Relaxed surfaces of YSr2Sc2O6 (I4/mmm)

Miller indices refer to the conventional cell with roughly a = 4.0 Å, c = 19.5 Å. A slab's termination, or an adsorbate's site, needn't be the most stable one. Unless it was free, the lattice is the bulk crystal's, which may come from another functional.

A (001) slab (24 O, 8 Sc, 8 Sr and 4 Y atoms), relaxed in r2SCAN:
44
Lattice="3.993 0 0 0 7.986 0 0 0 33.118" pbc="T T F"
Sr 0 6.027 6.862
Sr 1.997 2.027 7.355
O 0 0.403 7.699
O 0 3.676 7.729
Sc 0 0.108 9.63
Sc 0 3.975 9.649
O 0 6.035 9.999
O 1.997 0.099 10.244
O 1.997 3.988 10.324
O 0 2.045 10.432
Y 1.997 6.059 11.377
Y 1.997 2.008 11.596
O 0 5.957 12.884
O 1.997 7.966 13.103
O 1.997 3.928 13.201
O 0 1.979 13.304
Sc 0 4.022 13.526
Sc 0 7.924 13.46
Sr 1.997 1.959 15.158
Sr 1.997 5.986 15.261
O 0 4.136 15.529
O 0 7.82 15.459
O 1.997 1.839 17.593
O 1.997 6.131 17.654
Sr 0 7.965 17.852
Sr 0 4.009 17.957
Sc 1.997 1.947 19.599
Sc 1.997 6.029 19.649
O 1.997 3.986 19.818
O 0 2.017 19.95
O 0 5.976 19.998
O 1.997 0.005 20.224
Y 0 3.977 21.526
Y 0 7.958 21.73
O 1.997 3.969 22.691
O 0 2.024 22.821
O 0 5.916 22.849
O 1.997 7.964 23.102
Sc 1.997 2.035 23.478
Sc 1.997 5.907 23.482
O 1.997 2.333 25.4
O 1.997 5.613 25.41
Sr 0 3.979 25.765
Sr 1.997 7.967 26.27

A (001) slab with Sc2Sr2YO4 beyond the crystal's formula (22 O, 8 Sc, 8 Sr and 4 Y atoms), relaxed in r2SCAN:
42
Lattice="3.993 0 0 0 7.986 0 0 0 33.118" pbc="T T F"
Sr 1.997 1.416 6.925
O 0 0.054 7.648
Sr 1.997 5.78 7.923
Sc 0 7.877 9.611
Sc 0 3.647 9.739
O 0 5.757 9.691
O 1.997 3.804 10.057
O 1.997 7.676 10.127
O 0 1.724 10.521
Y 1.997 5.723 11.4
Y 1.997 2.01 11.674
O 0 6.037 12.784
O 1.997 0.096 13.1
O 1.997 3.999 13.153
O 0 2.005 13.385
Sc 0 4.057 13.393
Sc 0 7.951 13.507
Sr 1.997 2.093 15.175
Sr 1.997 5.949 15.291
O 0 4.174 15.448
O 0 7.765 15.498
O 1.997 2.218 17.62
O 1.997 5.808 17.67
Sr 0 4.034 17.827
Sr 0 7.889 17.943
Sc 1.997 2.032 19.611
Sc 1.997 5.926 19.725
O 1.997 7.978 19.733
O 0 1.9 20.018
O 0 5.984 19.965
O 1.997 3.945 20.334
Y 0 7.973 21.444
Y 0 4.259 21.718
O 1.997 0.272 22.597
O 0 2.307 22.991
O 0 6.179 23.061
O 1.997 4.226 23.427
Sc 1.997 6.335 23.379
Sc 1.997 2.106 23.507
Sr 0 4.203 25.195
O 1.997 1.942 25.47
Sr 0 0.58 26.193

A (001) slab with Sr2 beyond the crystal's formula (6 O, 2 Sc, 4 Sr and 1 Y atoms), relaxed in r2SCAN:
13
Lattice="3.993 0 0 0 3.993 0 0 0 27.9814" pbc="T T F"
Sr 0 0 7.652
O 0 0 10.111
Sr 1.997 1.997 10.341
Sc 0 0 12.138
O 1.997 0 12.501
O 0 1.997 12.501
Y 1.997 1.997 13.991
O 1.997 0 15.481
O 0 1.997 15.481
Sc 0 0 15.843
Sr 1.997 1.997 17.64
O 0 0 17.87
Sr 0 0 20.329
